Relaxed surfaces of TeIr4Si3 (P21/c)

Miller indices refer to the conventional cell with roughly a = 14.1 Å, b = 5.6 Å, c = 7.2 Å, beta = 118.8°. A slab's termination, or an adsorbate's site, needn't be the most stable one. Unless it was free, the lattice is the bulk crystal's, which may come from another functional.

A (100) slab (16 Ir, 12 Si and 4 Te atoms), relaxed in r2SCAN:
32
Lattice="5.6199 0 0 0 7.0703 0 0 0 25.3721" pbc="T T F"
Te 4.609 1.277 7.159
Te 3.82 4.812 7.159
Ir 2.766 2.773 8.506
Ir 0.044 6.308 8.506
Ir 5.55 3.266 8.749
Ir 2.879 6.801 8.749
Si 1.076 1.239 9.258
Si 1.734 4.774 9.258
Si 3.848 3.424 10.44
Si 4.581 6.959 10.44
Ir 2.797 1.375 11.226
Ir 0.013 4.91 11.226
Ir 5.605 1.896 11.392
Ir 2.825 5.431 11.392
Si 1.768 3.4 12.134
Si 1.042 6.935 12.134
Si 3.851 2.132 13.238
Si 4.578 5.667 13.238
Ir 2.795 0.1 13.98
Ir 0.015 3.636 13.98
Ir 5.607 0.622 14.146
Ir 2.823 4.157 14.146
Si 1.771 2.107 14.932
Si 1.039 5.643 14.932
Si 3.886 0.757 16.114
Si 4.544 4.292 16.114
Ir 0.069 2.265 16.623
Ir 2.741 5.801 16.623
Ir 2.854 2.758 16.866
Ir 5.576 6.294 16.866
Te 1.8 0.719 18.214
Te 1.01 4.254 18.214
